Relaxed structures from a DFT study of AlMe3 adsorbed on bare Ru(10-10)

They can include metastable forms and reference structures, such as a clean host or a free molecule. Learned potentials proposed many of the starting structures, and made any amorphous part.

A slab (AlC3H9Ru64), relaxed in r2SCAN+rVV10 with the first 32 atoms held:
77
Lattice="10.788 0 0 -5.394 8.5036 0 0 0 29" pbc="T T F"
Ru 0 1.063 5
Ru 2.697 1.063 5
Ru 5.394 1.063 5
Ru 8.091 1.063 5
Ru -2.697 5.315 5
Ru 0 5.315 5
Ru 2.697 5.315 5
Ru 5.394 5.315 5
Ru -1.349 3.189 5.779
Ru 1.349 3.189 5.779
Ru 4.045 3.189 5.779
Ru 6.743 3.189 5.779
Ru -4.045 7.441 5.779
Ru -1.349 7.441 5.779
Ru 1.349 7.441 5.779
Ru 4.045 7.441 5.779
Ru 1.349 1.063 7.336
Ru 4.045 1.063 7.336
Ru 6.743 1.063 7.336
Ru 9.44 1.063 7.336
Ru -1.349 5.315 7.336
Ru 1.349 5.315 7.336
Ru 4.045 5.315 7.336
Ru 6.743 5.315 7.336
Ru 0 3.189 8.114
Ru 2.697 3.189 8.114
Ru 5.394 3.189 8.114
Ru 8.091 3.189 8.114
Ru -2.697 7.441 8.114
Ru 0 7.441 8.114
Ru 2.697 7.441 8.114
Ru 5.394 7.441 8.114
Ru -0.003 1.061 9.714
Ru 2.7 1.061 9.714
Ru 5.391 1.054 9.694
Ru 8.094 1.054 9.694
Ru -2.696 5.318 9.705
Ru 0.001 5.324 9.705
Ru 2.696 5.324 9.704
Ru 5.393 5.317 9.705
Ru -1.346 3.188 10.467
Ru 1.349 3.198 10.469
Ru 4.043 3.188 10.468
Ru 6.743 3.189 10.463
Ru -4.046 7.438 10.499
Ru -1.348 7.44 10.475
Ru 1.348 7.449 10.462
Ru 4.045 7.44 10.475
Ru 1.349 1.072 12.02
Ru 4.04 1.057 12.012
Ru 6.743 1.075 11.978
Ru 9.446 1.058 12.012
Ru -1.354 5.303 12.012
Ru 1.349 5.347 12.014
Ru 4.051 5.302 12.012
Ru 6.743 5.298 12.019
Ru 0.002 3.196 12.679
Ru 2.695 3.195 12.679
Ru 5.384 3.184 12.69
Ru 8.101 3.184 12.69
Ru -2.708 7.439 12.688
Ru 5.404 7.438 12.688
Ru -0.026 7.429 12.786
Ru 2.725 7.43 12.784
Al 6.744 0.321 14.427
C -0.337 7.362 14.963
C 3.062 7.375 14.956
H -0.332 6.275 15.072
H 3.011 6.294 15.1
H 4.09 7.721 15.114
H -1.344 7.747 15.155
H 5.843 2.295 15.771
H 7.602 2.32 15.766
H 0.247 7.721 15.831
H 2.524 7.795 15.827
C 6.732 1.66 15.859
H 6.741 1.251 16.875

A slab (AlC3H9Ru64), relaxed in r2SCAN+rVV10 with the first 32 atoms held:
77
Lattice="10.788 0 0 -5.394 8.5036 0 0 0 29" pbc="T T F"
Ru 0 1.063 5
Ru 2.697 1.063 5
Ru 5.394 1.063 5
Ru 8.091 1.063 5
Ru -2.697 5.315 5
Ru 0 5.315 5
Ru 2.697 5.315 5
Ru 5.394 5.315 5
Ru -1.349 3.189 5.779
Ru 1.349 3.189 5.779
Ru 4.045 3.189 5.779
Ru 6.743 3.189 5.779
Ru -4.045 7.441 5.779
Ru -1.349 7.441 5.779
Ru 1.349 7.441 5.779
Ru 4.045 7.441 5.779
Ru 1.349 1.063 7.336
Ru 4.045 1.063 7.336
Ru 6.743 1.063 7.336
Ru 9.44 1.063 7.336
Ru -1.349 5.315 7.336
Ru 1.349 5.315 7.336
Ru 4.045 5.315 7.336
Ru 6.743 5.315 7.336
Ru 0 3.189 8.114
Ru 2.697 3.189 8.114
Ru 5.394 3.189 8.114
Ru 8.091 3.189 8.114
Ru -2.697 7.441 8.114
Ru 0 7.441 8.114
Ru 2.697 7.441 8.114
Ru 5.394 7.441 8.114
Ru -0.004 1.063 9.692
Ru 2.693 1.063 9.714
Ru 5.383 1.063 9.721
Ru 8.079 1.063 9.675
Ru -2.7 5.326 9.706
Ru -0.001 5.305 9.705
Ru 2.694 5.304 9.706
Ru 5.393 5.325 9.705
Ru -1.365 3.188 10.435
Ru 4.029 7.442 10.435
Ru 1.344 3.187 10.489
Ru 4.052 3.2 10.479
Ru 6.735 3.187 10.473
Ru -4.05 7.443 10.489
Ru -1.342 7.429 10.479
Ru 1.34 7.443 10.473
Ru 9.387 1.063 11.926
Ru 1.348 1.063 12.027
Ru 4.026 1.063 12.019
Ru 6.73 1.063 12.017
Ru -1.315 5.272 12.017
Ru 1.356 5.348 12.001
Ru 6.75 5.282 12.001
Ru 4.079 5.358 12.017
Ru 2.683 3.206 12.709
Ru 5.413 3.185 12.687
Ru 8.082 3.204 12.711
Ru -2.711 7.423 12.709
Ru 0.02 7.445 12.687
Ru 2.688 7.426 12.711
Ru 0.069 3.173 12.804
Ru 5.463 7.457 12.805
Al -0.67 1.064 14.232
C 1.283 3.386 14.586
H 2.404 3.652 14.57
H -2.99 6.976 14.568
C -4.11 7.248 14.586
H 0.866 4.297 15.027
H 6.258 6.341 15.03
H 1.244 2.572 15.312
H -4.144 8.065 15.309
C 9.876 1.066 16.173
H 9.287 0.196 16.475
H 9.333 1.964 16.481
H 0.025 1.04 16.733

A slab (AlC3H9Ru64), relaxed in r2SCAN+rVV10 with the first 32 atoms held:
77
Lattice="10.788 0 0 -5.394 8.5036 0 0 0 29" pbc="T T F"
Ru 0 1.063 5
Ru 2.697 1.063 5
Ru 5.394 1.063 5
Ru 8.091 1.063 5
Ru -2.697 5.315 5
Ru 0 5.315 5
Ru 2.697 5.315 5
Ru 5.394 5.315 5
Ru -1.349 3.189 5.779
Ru 1.349 3.189 5.779
Ru 4.045 3.189 5.779
Ru 6.743 3.189 5.779
Ru -4.045 7.441 5.779
Ru -1.349 7.441 5.779
Ru 1.349 7.441 5.779
Ru 4.045 7.441 5.779
Ru 1.349 1.063 7.336
Ru 4.045 1.063 7.336
Ru 6.743 1.063 7.336
Ru 9.44 1.063 7.336
Ru -1.349 5.315 7.336
Ru 1.349 5.315 7.336
Ru 4.045 5.315 7.336
Ru 6.743 5.315 7.336
Ru 0 3.189 8.114
Ru 2.697 3.189 8.114
Ru 5.394 3.189 8.114
Ru 8.091 3.189 8.114
Ru -2.697 7.441 8.114
Ru 0 7.441 8.114
Ru 2.697 7.441 8.114
Ru 5.394 7.441 8.114
Ru 0.011 1.063 9.721
Ru 2.701 1.063 9.715
Ru 5.398 1.063 9.691
Ru 8.104 1.063 9.675
Ru -2.694 5.326 9.706
Ru 0.001 5.325 9.705
Ru 2.7 5.304 9.706
Ru 5.395 5.305 9.705
Ru 6.76 3.188 10.435
Ru 1.365 7.442 10.435
Ru -1.34 3.187 10.473
Ru 1.342 3.201 10.48
Ru 4.051 3.187 10.488
Ru -4.052 7.429 10.48
Ru -1.343 7.443 10.488
Ru 4.054 7.443 10.473
Ru 6.795 1.063 11.924
Ru 1.368 1.063 12.02
Ru 4.046 1.063 12.026
Ru 9.453 1.063 12.017
Ru -1.356 5.282 12.002
Ru 4.038 5.348 12.002
Ru 6.709 5.271 12.017
Ru 1.315 5.359 12.018
Ru -0.019 3.185 12.687
Ru 2.711 3.206 12.709
Ru 8.1 3.204 12.711
Ru -2.682 7.424 12.709
Ru 2.706 7.426 12.711
Ru 5.375 7.445 12.687
Ru 5.325 3.173 12.806
Ru -0.069 7.458 12.806
Al 6.08 1.064 14.234
C 4.11 3.37 14.588
H 2.992 3.647 14.57
H -2.402 6.983 14.57
C -1.284 7.259 14.587
H 4.533 4.273 15.039
H -0.861 6.355 15.037
H 4.141 2.549 15.304
H -1.252 8.08 15.304
C 6.327 1.058 16.173
H 6.898 0.174 16.471
H 6.89 1.943 16.482
H 5.391 1.05 16.736

A slab (AlC3H9Ru64), relaxed in r2SCAN+rVV10 with the first 32 atoms held:
77
Lattice="10.788 0 0 -5.394 8.5036 0 0 0 29" pbc="T T F"
Ru 0 1.063 5
Ru 2.697 1.063 5
Ru 5.394 1.063 5
Ru 8.091 1.063 5
Ru -2.697 5.315 5
Ru 0 5.315 5
Ru 2.697 5.315 5
Ru 5.394 5.315 5
Ru -1.349 3.189 5.779
Ru 1.349 3.189 5.779
Ru 4.045 3.189 5.779
Ru 6.743 3.189 5.779
Ru -4.045 7.441 5.779
Ru -1.349 7.441 5.779
Ru 1.349 7.441 5.779
Ru 4.045 7.441 5.779
Ru 1.349 1.063 7.336
Ru 4.045 1.063 7.336
Ru 6.743 1.063 7.336
Ru 9.44 1.063 7.336
Ru -1.349 5.315 7.336
Ru 1.349 5.315 7.336
Ru 4.045 5.315 7.336
Ru 6.743 5.315 7.336
Ru 0 3.189 8.114
Ru 2.697 3.189 8.114
Ru 5.394 3.189 8.114
Ru 8.091 3.189 8.114
Ru -2.697 7.441 8.114
Ru 0 7.441 8.114
Ru 2.697 7.441 8.114
Ru 5.394 7.441 8.114
Ru 0 1.063 9.705
Ru 2.699 1.074 9.69
Ru 5.394 1.063 9.718
Ru 8.089 1.052 9.69
Ru -2.697 5.315 9.706
Ru -0.003 5.329 9.706
Ru 2.697 5.315 9.697
Ru 5.397 5.301 9.706
Ru 1.331 3.187 10.418
Ru 4.063 7.442 10.418
Ru -1.357 3.18 10.483
Ru 4.032 3.197 10.494
Ru 6.749 3.19 10.473
Ru -4.037 7.449 10.483
Ru -1.355 7.439 10.473
Ru 1.362 7.433 10.494
Ru 4.048 1.036 12.009
Ru 9.383 1.027 12.006
Ru 1.405 1.099 12.006
Ru 6.74 1.091 12.009
Ru -1.352 5.317 12.013
Ru 1.364 5.255 12.002
Ru 6.746 5.312 12.013
Ru 4.03 5.375 12.001
Ru -0.023 3.204 12.697
Ru 5.366 3.198 12.707
Ru 8.117 3.186 12.698
Ru -2.722 7.444 12.698
Ru 0.028 7.432 12.707
Ru 5.417 7.425 12.696
Ru 2.765 3.201 12.784
Ru 2.63 7.428 12.784
Al 0.001 1.062 14.192
C 3.911 3.211 14.572
C 1.484 7.428 14.572
H 5.05 3.207 14.661
H 0.344 7.42 14.661
H 3.608 2.311 15.113
H 3.616 4.117 15.106
H 1.787 6.526 15.11
H 1.778 8.333 15.108
C 0.011 1.045 16.152
H 9.946 0.477 16.534
H 0.921 0.568 16.524
H -0.04 2.055 16.564

A slab (AlC3H9Ru64), relaxed in r2SCAN+rVV10 with the first 32 atoms held:
77
Lattice="10.788 0 0 -5.394 8.5036 0 0 0 29" pbc="T T F"
Ru 0 1.063 5
Ru 2.697 1.063 5
Ru 5.394 1.063 5
Ru 8.091 1.063 5
Ru -2.697 5.315 5
Ru 0 5.315 5
Ru 2.697 5.315 5
Ru 5.394 5.315 5
Ru -1.349 3.189 5.779
Ru 1.349 3.189 5.779
Ru 4.045 3.189 5.779
Ru 6.743 3.189 5.779
Ru -4.045 7.441 5.779
Ru -1.349 7.441 5.779
Ru 1.349 7.441 5.779
Ru 4.045 7.441 5.779
Ru 1.349 1.063 7.336
Ru 4.045 1.063 7.336
Ru 6.743 1.063 7.336
Ru 9.44 1.063 7.336
Ru -1.349 5.315 7.336
Ru 1.349 5.315 7.336
Ru 4.045 5.315 7.336
Ru 6.743 5.315 7.336
Ru 0 3.189 8.114
Ru 2.697 3.189 8.114
Ru 5.394 3.189 8.114
Ru 8.091 3.189 8.114
Ru -2.697 7.441 8.114
Ru 0 7.441 8.114
Ru 2.697 7.441 8.114
Ru 5.394 7.441 8.114
Ru -0.005 1.076 9.701
Ru 2.688 1.067 9.711
Ru 5.384 1.076 9.702
Ru 8.085 1.073 9.705
Ru -2.702 5.309 9.714
Ru -0.008 5.308 9.697
Ru 2.691 5.313 9.704
Ru 5.388 5.301 9.678
Ru -1.361 3.188 10.444
Ru 4.023 3.186 10.442
Ru 1.335 3.197 10.503
Ru 6.729 3.187 10.497
Ru -4.049 7.436 10.458
Ru -1.348 7.442 10.473
Ru 1.33 7.436 10.464
Ru 4.052 7.436 10.47
Ru 1.35 1.032 11.993
Ru 6.736 1.047 12.002
Ru 4.066 1.097 12.019
Ru 9.459 1.081 12.01
Ru -1.333 5.273 12.012
Ru 1.327 5.326 12.029
Ru 4.119 5.272 11.972
Ru 6.758 5.334 12.006
Ru 8.064 3.184 12.726
Ru -2.694 7.448 12.67
Ru -0.013 7.441 12.678
Ru 5.38 7.448 12.686
Ru 2.704 7.487 12.671
Ru 0.059 3.201 12.775
Ru 2.658 3.188 12.769
Ru 5.476 3.186 12.804
Al 2.946 5.43 14.182
C 1.13 2.7 14.538
H 2.272 2.686 14.645
C 6.625 3.183 14.591
H 7.764 3.165 14.685
H 0.843 1.699 14.864
H 6.312 2.283 15.125
H 6.338 4.091 15.128
H 0.806 3.458 15.259
C 2.979 5.37 16.139
H 3.292 4.392 16.515
H 3.674 6.12 16.523
H 1.993 5.594 16.555

A slab (AlC3H9Ru64), relaxed in rev-vdW-DF2 with the first 32 atoms held:
77
Lattice="10.8452 0 0 -5.4226 8.5487 0 0 0 29.1537" pbc="T T F"
Ru 0 1.069 5.027
Ru 2.711 1.069 5.027
Ru 5.423 1.069 5.027
Ru 8.134 1.069 5.027
Ru -2.711 5.343 5.027
Ru 0 5.343 5.027
Ru 2.711 5.343 5.027
Ru 5.423 5.343 5.027
Ru -1.356 3.206 5.81
Ru 1.356 3.206 5.81
Ru 4.066 3.206 5.81
Ru 6.779 3.206 5.81
Ru -4.066 7.48 5.81
Ru -1.356 7.48 5.81
Ru 1.356 7.48 5.81
Ru 4.066 7.48 5.81
Ru 1.356 1.069 7.375
Ru 4.066 1.069 7.375
Ru 6.779 1.069 7.375
Ru 9.49 1.069 7.375
Ru -1.356 5.343 7.375
Ru 1.356 5.343 7.375
Ru 4.066 5.343 7.375
Ru 6.779 5.343 7.375
Ru 0 3.206 8.157
Ru 2.711 3.206 8.157
Ru 5.423 3.206 8.157
Ru 8.134 3.206 8.157
Ru -2.711 7.48 8.157
Ru 0 7.48 8.157
Ru 2.711 7.48 8.157
Ru 5.423 7.48 8.157
Ru 8.136 1.059 9.726
Ru 2.708 5.35 9.749
Ru 0.004 1.061 9.764
Ru 2.709 1.06 9.752
Ru 5.421 1.065 9.75
Ru -0.002 5.35 9.752
Ru -2.713 5.353 9.753
Ru 5.421 5.355 9.754
Ru -1.353 3.202 10.507
Ru 1.359 3.216 10.525
Ru 4.056 3.202 10.515
Ru 6.784 3.196 10.52
Ru -4.069 7.476 10.538
Ru 1.348 7.481 10.456
Ru -1.35 7.487 10.555
Ru 4.054 7.48 10.55
Ru 6.841 1.012 12.031
Ru 1.369 1.06 12.077
Ru 4.05 1.083 12.096
Ru 9.5 1.092 12.067
Ru -1.352 5.306 12.054
Ru 4.06 5.324 12.062
Ru 6.779 5.338 12.067
Ru 1.35 5.408 12.079
Ru 0.01 3.209 12.738
Ru 2.701 3.217 12.746
Ru 5.43 3.239 12.741
Ru 8.128 3.207 12.755
Ru -2.687 7.462 12.788
Ru 5.386 7.482 12.783
Ru -0.082 7.492 12.864
Ru 2.78 7.47 12.868
Al 5.706 1.177 14.273
C -1.272 7.109 14.648
H -2.424 6.99 14.661
C 3.926 7.487 14.661
H 5.073 7.475 14.751
H -0.94 6.116 14.988
H 3.614 6.581 15.203
H 3.634 8.402 15.199
H -1.114 7.849 15.444
C 5.847 1.252 16.236
H 6.472 2.11 16.525
H 6.305 0.337 16.643
H 4.861 1.385 16.708

A slab (AlC3H9Ru64), relaxed in vdW-DF2 with the first 32 atoms held:
77
Lattice="11.1785 0 0 -5.5893 8.8114 0 0 0 30.0498" pbc="T T F"
Ru 0 1.101 5.181
Ru 2.795 1.101 5.181
Ru 5.589 1.101 5.181
Ru 8.384 1.101 5.181
Ru -2.795 5.507 5.181
Ru 0 5.507 5.181
Ru 2.795 5.507 5.181
Ru 5.589 5.507 5.181
Ru -1.398 3.304 5.988
Ru 1.398 3.304 5.988
Ru 4.191 3.304 5.988
Ru 6.987 3.304 5.988
Ru -4.191 7.71 5.988
Ru -1.398 7.71 5.988
Ru 1.398 7.71 5.988
Ru 4.191 7.71 5.988
Ru 1.398 1.101 7.602
Ru 4.191 1.101 7.602
Ru 6.987 1.101 7.602
Ru 9.782 1.101 7.602
Ru -1.398 5.507 7.602
Ru 1.398 5.507 7.602
Ru 4.191 5.507 7.602
Ru 6.987 5.507 7.602
Ru 0 3.304 8.408
Ru 2.795 3.304 8.408
Ru 5.589 3.304 8.408
Ru 8.384 3.304 8.408
Ru -2.795 7.71 8.408
Ru 0 7.71 8.408
Ru 2.795 7.71 8.408
Ru 5.589 7.71 8.408
Ru 5.589 1.092 10.048
Ru 8.383 1.09 10.046
Ru -0.004 1.1 10.059
Ru 2.798 1.099 10.059
Ru -2.793 5.51 10.051
Ru 0.004 5.52 10.055
Ru 2.791 5.521 10.053
Ru 5.589 5.51 10.051
Ru -1.396 3.301 10.836
Ru 1.397 3.312 10.838
Ru 4.189 3.302 10.834
Ru 6.987 3.296 10.836
Ru -1.396 7.709 10.849
Ru 4.19 7.709 10.844
Ru -4.191 7.708 10.864
Ru 1.396 7.719 10.854
Ru -1.405 5.495 12.445
Ru 4.202 5.492 12.445
Ru 1.397 1.117 12.454
Ru 4.182 1.096 12.45
Ru 6.982 1.105 12.451
Ru 9.786 1.091 12.451
Ru 1.405 5.534 12.456
Ru 6.99 5.488 12.451
Ru 0 3.312 13.133
Ru 2.793 3.314 13.134
Ru 5.577 3.307 13.14
Ru 8.396 3.306 13.139
Ru -2.818 7.712 13.133
Ru 5.617 7.709 13.13
Ru -0.03 7.693 13.255
Ru 2.838 7.71 13.266
Al 6.982 0.162 14.986
H -0.736 6.624 15.447
C 3.213 7.46 15.496
H 3.099 6.381 15.606
C -0.276 7.602 15.591
H 4.264 7.736 15.618
H -1.025 8.294 15.98
H 7.953 2.061 16.431
H 6.194 2.177 16.371
H 0.471 7.425 16.378
H 2.717 7.91 16.369
C 7.029 1.475 16.463
H 6.962 1.008 17.451

A slab (AlC3H9Ru64), relaxed in rev-vdW-DF2 with the first 32 atoms held:
77
Lattice="10.8452 0 0 -5.4226 8.5487 0 0 0 29.1537" pbc="T T F"
Ru 0 1.069 5.027
Ru 2.711 1.069 5.027
Ru 5.423 1.069 5.027
Ru 8.134 1.069 5.027
Ru -2.711 5.343 5.027
Ru 0 5.343 5.027
Ru 2.711 5.343 5.027
Ru 5.423 5.343 5.027
Ru -1.356 3.206 5.81
Ru 1.356 3.206 5.81
Ru 4.066 3.206 5.81
Ru 6.779 3.206 5.81
Ru -4.066 7.48 5.81
Ru -1.356 7.48 5.81
Ru 1.356 7.48 5.81
Ru 4.066 7.48 5.81
Ru 1.356 1.069 7.375
Ru 4.066 1.069 7.375
Ru 6.779 1.069 7.375
Ru 9.49 1.069 7.375
Ru -1.356 5.343 7.375
Ru 1.356 5.343 7.375
Ru 4.066 5.343 7.375
Ru 6.779 5.343 7.375
Ru 0 3.206 8.157
Ru 2.711 3.206 8.157
Ru 5.423 3.206 8.157
Ru 8.134 3.206 8.157
Ru -2.711 7.48 8.157
Ru 0 7.48 8.157
Ru 2.711 7.48 8.157
Ru 5.423 7.48 8.157
Ru 2.713 1.078 9.738
Ru 8.132 1.059 9.738
Ru 2.711 5.343 9.744
Ru 0 1.069 9.752
Ru 5.423 1.069 9.763
Ru -2.711 5.343 9.753
Ru 5.425 5.33 9.753
Ru -0.002 5.356 9.753
Ru -1.364 3.198 10.533
Ru 1.34 3.204 10.473
Ru 4.054 3.213 10.545
Ru 6.783 3.208 10.524
Ru -4.058 7.488 10.533
Ru -1.361 7.479 10.524
Ru 1.369 7.473 10.545
Ru 4.083 7.483 10.473
Ru 4.069 1.041 12.068
Ru 9.436 1.035 12.066
Ru 1.409 1.103 12.067
Ru 6.776 1.096 12.068
Ru -1.359 5.347 12.072
Ru 1.369 5.285 12.06
Ru 6.781 5.339 12.072
Ru 4.053 5.401 12.06
Ru -0.021 3.218 12.759
Ru 2.777 3.219 12.844
Ru 5.393 3.214 12.773
Ru 8.159 3.204 12.763
Ru -2.736 7.483 12.763
Ru 0.029 7.472 12.773
Ru 2.645 7.468 12.844
Ru 5.443 7.468 12.759
Al 0 1.069 14.266
C 3.93 3.221 14.641
C 1.493 7.463 14.64
H 5.076 3.227 14.738
H 0.346 7.457 14.738
H 3.629 2.31 15.18
H 3.622 4.131 15.178
H 1.801 6.553 15.177
H 1.794 8.373 15.181
C -0.007 1.075 16.235
H 0.196 0.071 16.638
H 9.859 1.409 16.611
H 0.758 1.766 16.621

A slab (AlC3H9Ru64), relaxed in vdW-DF2 with the first 32 atoms held:
77
Lattice="11.1785 0 0 -5.5893 8.8114 0 0 0 30.0498" pbc="T T F"
Ru 0 1.101 5.181
Ru 2.795 1.101 5.181
Ru 5.589 1.101 5.181
Ru 8.384 1.101 5.181
Ru -2.795 5.507 5.181
Ru 0 5.507 5.181
Ru 2.795 5.507 5.181
Ru 5.589 5.507 5.181
Ru -1.398 3.304 5.988
Ru 1.398 3.304 5.988
Ru 4.191 3.304 5.988
Ru 6.987 3.304 5.988
Ru -4.191 7.71 5.988
Ru -1.398 7.71 5.988
Ru 1.398 7.71 5.988
Ru 4.191 7.71 5.988
Ru 1.398 1.101 7.602
Ru 4.191 1.101 7.602
Ru 6.987 1.101 7.602
Ru 9.782 1.101 7.602
Ru -1.398 5.507 7.602
Ru 1.398 5.507 7.602
Ru 4.191 5.507 7.602
Ru 6.987 5.507 7.602
Ru 0 3.304 8.408
Ru 2.795 3.304 8.408
Ru 5.589 3.304 8.408
Ru 8.384 3.304 8.408
Ru -2.795 7.71 8.408
Ru 0 7.71 8.408
Ru 2.795 7.71 8.408
Ru 5.589 7.71 8.408
Ru 2.798 1.111 10.034
Ru 8.38 1.093 10.034
Ru 2.795 5.507 10.043
Ru 0 1.102 10.054
Ru 5.589 1.102 10.069
Ru -2.795 5.507 10.055
Ru -0.002 5.52 10.056
Ru 5.591 5.495 10.056
Ru 1.381 3.3 10.785
Ru 4.208 7.715 10.785
Ru -1.405 3.292 10.855
Ru 4.174 3.314 10.873
Ru 6.988 3.306 10.858
Ru -4.184 7.723 10.856
Ru -1.399 7.708 10.858
Ru 1.416 7.701 10.873
Ru 4.189 1.079 12.447
Ru 6.989 1.124 12.447
Ru 1.412 5.436 12.437
Ru 4.178 5.579 12.437
Ru 1.466 1.144 12.454
Ru 9.712 1.059 12.456
Ru -1.402 5.504 12.451
Ru 6.992 5.511 12.451
Ru 5.571 3.313 13.149
Ru 0.019 7.702 13.149
Ru -0.022 3.309 13.153
Ru 8.411 3.305 13.151
Ru -2.822 7.71 13.151
Ru 5.612 7.707 13.153
Ru 2.868 3.327 13.256
Ru 2.721 7.688 13.256
Al 0.001 1.102 14.658
C 3.913 3.338 15.164
H 0.556 7.667 15.25
C 1.673 7.674 15.163
H 5.03 3.347 15.251
H 3.582 2.437 15.684
H 3.57 4.242 15.671
H 2.014 6.769 15.669
H 2.006 8.574 15.685
C 0.015 1.106 16.642
H 10.912 0.127 17.04
H 1.017 1.346 17.009
H -0.678 1.853 17.036
